Relaxed surfaces of Ba2MgZr3O9 (P4/mmm)

Miller indices refer to the conventional cell with roughly a = 4.2 Å, c = 12.4 Å. A slab's termination, or an adsorbate's site, needn't be the most stable one. Unless it was free, the lattice is the bulk crystal's, which may come from another functional.

A (100) slab (6 Ba, 3 Mg, 27 O and 9 Zr atoms), relaxed in r2SCAN+rVV10 with the first 15 atoms held:
45
Lattice="4.1575 0 0 0 12.4446 0 0 0 26.1939" pbc="T T F"
Mg 0 0 12.058
O 2.079 1.942 12.058
Ba 0 4.103 12.058
O 2.079 6.222 12.058
Ba 0 8.342 12.058
O 2.079 10.502 12.058
O 2.079 0 14.136
O 0 1.942 14.136
Zr 2.079 1.995 14.136
O 2.079 4.118 14.136
O 0 6.222 14.136
Zr 2.079 6.222 14.136
O 2.079 8.326 14.136
Zr 2.079 10.449 14.136
O 0 10.502 14.136
Ba 0 4.217 7.893
O 2.079 6.222 7.899
Ba 0 8.228 7.893
O 2.079 2.6 8.01
O 2.079 9.845 8.01
Mg 0 0 8.948
O 2.079 0 9.204
Zr 2.079 2.035 9.918
O 0 6.222 9.929
Zr 2.079 10.41 9.918
Zr 2.079 6.222 9.952
O 0 1.554 10.176
O 2.079 4.113 10.176
O 2.079 8.332 10.176
O 0 10.891 10.176
Ba 0 4.128 16.155
Ba 0 8.317 16.155
O 2.079 2.314 16.334
O 2.079 6.222 16.266
O 2.079 10.131 16.334
Zr 2.079 2.188 18.234
O 0 6.222 18.184
Zr 2.079 6.222 18.247
Zr 2.079 10.257 18.234
O 0 1.912 18.541
O 2.079 4.156 18.504
O 2.079 8.289 18.504
O 0 10.533 18.541
Mg 0 0 18.824
O 2.079 0 18.821

A (001) slab (8 Ba, 4 Mg, 36 O and 12 Zr atoms), relaxed in r2SCAN+rVV10 with the first 36 atoms held:
60
Lattice="4.1575 0 0 0 8.3151 0 0 0 40.6893" pbc="T T F"
O 2.079 0 14.122
O 0 2.079 14.122
Zr 2.079 2.079 14.122
O 2.079 4.158 14.122
O 0 6.236 14.122
Zr 2.079 6.236 14.122
Ba 0 0 16.242
O 2.079 2.079 16.226
Ba 0 4.158 16.242
O 2.079 6.236 16.226
Zr 2.079 2.079 18.349
Zr 2.079 6.236 18.349
O 2.079 0 18.402
O 0 2.079 18.402
O 2.079 4.158 18.402
O 0 6.236 18.402
Mg 0 0 20.345
O 2.079 2.079 20.345
Mg 0 4.158 20.345
O 2.079 6.236 20.345
O 2.079 0 22.287
O 0 2.079 22.287
Zr 2.079 2.079 22.34
O 2.079 4.158 22.287
O 0 6.236 22.287
Zr 2.079 6.236 22.34
Ba 0 0 24.447
Ba 0 4.158 24.447
O 2.079 2.079 24.463
O 2.079 6.236 24.463
O 2.079 0 26.567
O 0 2.079 26.567
Zr 2.079 2.079 26.567
O 2.079 4.158 26.567
O 0 6.236 26.567
Zr 2.079 6.236 26.567
O 2.079 7.369 8.165
Mg 0 7.967 8.558
O 0 1.598 9.419
Zr 2.079 6.227 9.847
O 2.079 4.087 9.902
O 0 6.444 9.908
Zr 2.079 1.984 9.97
O 2.079 0.037 10.517
O 2.079 2.236 11.964
Ba 0 4.239 12
O 2.079 6.113 12.026
Ba 0 8.234 12.091
Ba 0 4.077 28.599
Ba 0 0.082 28.69
O 2.079 1.955 28.663
O 2.079 6.394 28.726
O 2.079 4.194 30.172
Zr 2.079 6.142 30.719
Zr 2.079 2.069 30.842
O 0 2.287 30.781
O 2.079 8.245 30.787
O 0 5.755 31.271
Mg 0 3.81 32.131
O 2.079 3.211 32.524
